Relaxed structures from a DFT study of one Y atom on free-standing pristine monolayer h-BN

They can include metastable forms and reference structures, such as a clean host or a free molecule. Learned potentials proposed many of the starting structures, and made any amorphous part.

A slab (B36N36Y, net moment 1 μB), relaxed in r2SCAN+rVV10:
73
Lattice="14.9964 0 0 -7.4982 12.9873 0 0 0 14" pbc="T T F"
N 6.248 0.704 5.837
N 8.747 0.704 5.837
B -0.001 1.445 5.829
B 4.999 1.426 5.849
B 7.497 1.426 5.842
B 9.995 1.426 5.849
N -0.001 2.876 5.771
N 2.499 2.87 5.834
N 4.998 2.869 5.849
N 7.497 2.869 5.849
N 9.996 2.869 5.849
N 12.496 2.87 5.835
B -1.254 3.595 5.798
B 1.252 3.595 5.798
B 3.751 3.592 5.836
B 6.248 3.59 5.847
B 8.747 3.59 5.848
B 11.244 3.592 5.836
N -1.251 5.034 5.791
N 1.25 5.034 5.791
N 3.749 5.033 5.82
N 6.248 5.033 5.841
N 8.747 5.033 5.841
N 11.246 5.033 5.82
B -2.501 5.755 5.805
B -0.001 5.755 5.788
B 2.5 5.755 5.804
B 4.999 5.755 5.828
B 7.497 5.755 5.842
B 9.996 5.755 5.829
N -2.5 7.197 5.8
N -0.001 7.197 5.787
N 2.498 7.197 5.8
N 4.998 7.197 5.821
N 7.497 7.198 5.839
N 9.997 7.197 5.821
B -3.749 7.917 5.81
B -1.25 7.918 5.794
B 1.249 7.918 5.793
B 3.747 7.917 5.809
B 6.247 7.918 5.834
B 8.747 7.918 5.834
N -3.747 9.359 5.804
N -1.25 9.361 5.796
N 1.248 9.361 5.796
N 3.745 9.359 5.804
N 6.247 9.362 5.837
N 8.748 9.363 5.838
B -4.993 10.079 5.817
B -2.498 10.082 5.804
B -0.001 10.083 5.802
B 2.496 10.082 5.803
B 4.992 10.079 5.817
N -4.986 11.519 5.811
N -2.496 11.526 5.813
N -0.001 11.526 5.814
N 2.495 11.526 5.813
N 4.985 11.519 5.81
B -3.743 12.246 5.828
B -1.249 12.248 5.823
B 1.247 12.248 5.823
B 3.742 12.246 5.827
N 1.244 0.707 5.903
N 3.749 0.704 5.856
N 11.246 0.704 5.855
N 13.751 0.707 5.903
B 2.507 1.432 5.876
B 12.488 1.431 5.877
B 7.497 10.072 5.869
N 7.497 11.532 5.884
B -6.232 12.234 5.885
B 6.23 12.233 5.885
Y 7.495 12.824 8.229

A slab (B36N36Y, net moment 1 μB), relaxed in r2SCAN+rVV10:
73
Lattice="14.9964 0 0 -7.4982 12.9873 0 0 0 14" pbc="T T F"
N 3.751 0.74 5.833
N 6.249 0.74 5.817
N 8.748 0.74 5.817
N 11.247 0.739 5.831
B 5.002 1.463 5.833
B 7.499 1.462 5.824
B 9.996 1.462 5.828
N 0 2.92 5.8
N 2.5 2.905 5.848
N 4.999 2.905 5.844
N 7.499 2.905 5.836
N 9.998 2.904 5.833
N 12.498 2.905 5.828
B -1.25 3.633 5.807
B 1.251 3.633 5.818
B 3.75 3.627 5.842
B 6.249 3.626 5.842
B 8.748 3.626 5.836
B 11.246 3.627 5.826
N -1.251 5.073 5.795
N 1.251 5.073 5.803
N 3.75 5.069 5.83
N 6.249 5.069 5.843
N 8.748 5.069 5.836
N 11.247 5.069 5.814
B -2.501 5.792 5.802
B 0 5.793 5.795
B 2.5 5.792 5.815
B 4.999 5.79 5.836
B 7.498 5.79 5.843
B 9.997 5.79 5.823
N -2.5 7.234 5.794
N -0.001 7.235 5.788
N 2.499 7.234 5.807
N 4.999 7.233 5.832
N 7.498 7.233 5.845
N 9.998 7.233 5.817
B -3.749 7.954 5.802
B -1.25 7.956 5.788
B 1.249 7.955 5.795
B 3.748 7.953 5.817
B 6.248 7.953 5.845
B 8.748 7.952 5.834
N -3.748 9.397 5.791
N -1.25 9.398 5.784
N 1.248 9.398 5.791
N 3.746 9.395 5.808
N 8.749 9.397 5.835
B -4.996 10.114 5.8
B -2.499 10.119 5.786
B -0.001 10.12 5.789
B 2.497 10.118 5.799
B 4.993 10.115 5.824
N -4.992 11.559 5.774
N -2.498 11.563 5.791
N -0.001 11.563 5.797
N 2.495 11.562 5.8
N 4.986 11.555 5.806
B -6.231 12.274 5.83
B -3.743 12.284 5.799
B -1.248 12.285 5.803
B 1.248 12.284 5.805
B 3.742 12.281 5.812
N 1.25 0.735 5.899
N 13.751 0.737 5.877
B -0.004 1.484 5.876
B 2.509 1.465 5.872
B 12.488 1.467 5.861
N 6.249 9.398 5.853
B 7.499 10.11 5.875
N 7.503 11.565 5.901
B 6.227 12.276 5.879
Y 14.887 0.095 8.226

A slab (B36N36Y, net moment 1 μB), relaxed in r2SCAN+rVV10:
73
Lattice="14.9964 0 0 -7.4982 12.9873 0 0 0 14" pbc="T T F"
N 3.752 0.702 5.804
N 6.242 0.708 5.811
N 8.738 0.708 5.814
N 11.234 0.708 5.815
N 13.723 0.702 5.812
B 4.996 1.428 5.824
B 7.49 1.431 5.822
B 9.986 1.431 5.824
B 12.481 1.428 5.83
N 7.489 2.874 5.836
N 9.988 2.874 5.838
B 1.24 3.615 5.829
B 6.24 3.596 5.847
B 8.738 3.595 5.842
N -1.26 5.04 5.837
N 1.24 5.046 5.773
N 3.74 5.039 5.834
N 6.239 5.038 5.848
N 8.738 5.038 5.849
B -2.512 5.761 5.838
B -0.013 5.765 5.801
B 2.493 5.765 5.8
B 4.992 5.761 5.836
B 7.489 5.76 5.848
B 9.987 5.76 5.848
N -2.51 7.203 5.821
N -0.011 7.204 5.793
N 2.49 7.204 5.793
N 4.99 7.203 5.821
N 7.489 7.203 5.841
N 9.988 7.203 5.841
B -3.76 7.924 5.829
B -1.261 7.925 5.806
B 1.24 7.925 5.79
B 3.741 7.925 5.806
B 6.24 7.924 5.829
B 8.738 7.924 5.841
N -3.759 9.367 5.82
N -1.259 9.366 5.801
N 1.24 9.366 5.789
N 3.739 9.366 5.801
N 6.239 9.367 5.822
N 8.738 9.367 5.838
B -5.008 10.087 5.832
B -2.508 10.087 5.809
B -0.01 10.088 5.795
B 2.489 10.088 5.795
B 4.988 10.087 5.81
B 7.488 10.087 5.834
N -5.008 11.532 5.834
N -2.506 11.529 5.802
N -0.009 11.53 5.796
N 2.489 11.53 5.798
N 4.986 11.528 5.805
N 7.488 11.532 5.837
B -3.753 12.249 5.813
B 6.232 12.249 5.818
B -1.257 12.252 5.802
B 1.24 12.253 5.802
B 3.737 12.252 5.805
N 1.241 0.714 5.881
B -0.027 1.416 5.888
B 2.507 1.416 5.876
N -0.005 2.877 5.904
N 2.485 2.876 5.899
N 4.99 2.874 5.852
N 12.487 2.874 5.858
B -1.267 3.601 5.879
B 3.747 3.601 5.874
B 11.236 3.596 5.851
N 11.237 5.038 5.85
B -6.258 12.242 5.866
Y 1.231 2.014 8.227

A slab (B36N36Y, net moment 1 μB), relaxed in r2SCAN+rVV10:
73
Lattice="14.9964 0 0 -7.4982 12.9873 0 0 0 14" pbc="T T F"
N 1.257 0.717 5.771
N 3.751 0.721 5.791
N 6.248 0.721 5.8
N 8.744 0.72 5.805
N 11.235 0.713 5.811
B 0.017 1.433 5.829
B 2.506 1.443 5.798
B 5 1.443 5.804
B 7.496 1.442 5.809
B 9.991 1.439 5.818
N 2.501 2.885 5.833
N 5 2.886 5.818
N 7.498 2.886 5.82
N 9.998 2.885 5.838
B 3.752 3.608 5.833
B 6.25 3.608 5.827
B 8.747 3.607 5.834
N 6.249 5.05 5.839
N 8.749 5.05 5.839
N -1.249 5.065 5.81
N 3.75 5.05 5.846
N 11.249 5.051 5.838
B -2.5 5.779 5.818
B 0.002 5.779 5.827
B 2.501 5.772 5.847
B 5 5.772 5.845
B 7.499 5.771 5.841
B 9.997 5.772 5.835
N -2.5 7.219 5.806
N 0.001 7.218 5.814
N 2.5 7.215 5.837
N 4.999 7.214 5.847
N 7.499 7.214 5.84
N 9.998 7.215 5.823
B -3.75 7.938 5.812
B -1.25 7.939 5.806
B 1.251 7.938 5.824
B 3.75 7.936 5.841
B 6.249 7.935 5.847
B 8.748 7.935 5.829
N -3.749 9.38 5.803
N -1.25 9.38 5.799
N 1.25 9.379 5.816
N 3.75 9.379 5.837
N 6.249 9.378 5.849
N 8.748 9.378 5.821
B -4.999 10.099 5.807
B -2.5 10.101 5.797
B 0 10.101 5.804
B 2.499 10.099 5.824
B 4.999 10.099 5.849
B 7.499 10.097 5.836
N -4.998 11.542 5.793
N -2.5 11.544 5.79
N -0.001 11.543 5.798
N 2.497 11.541 5.814
N 7.5 11.542 5.835
B -6.245 12.26 5.799
B -3.748 12.265 5.789
B -1.25 12.265 5.795
B 1.248 12.264 5.805
B 3.744 12.261 5.828
N 13.752 0.723 5.903
B 12.476 1.435 5.885
N 0.001 2.88 5.901
N 12.502 2.883 5.884
B -1.253 3.63 5.882
B 1.259 3.611 5.874
B 11.238 3.613 5.869
N 1.251 5.05 5.854
N 4.999 11.543 5.856
B 6.25 12.255 5.877
Y 13.629 2.225 8.229
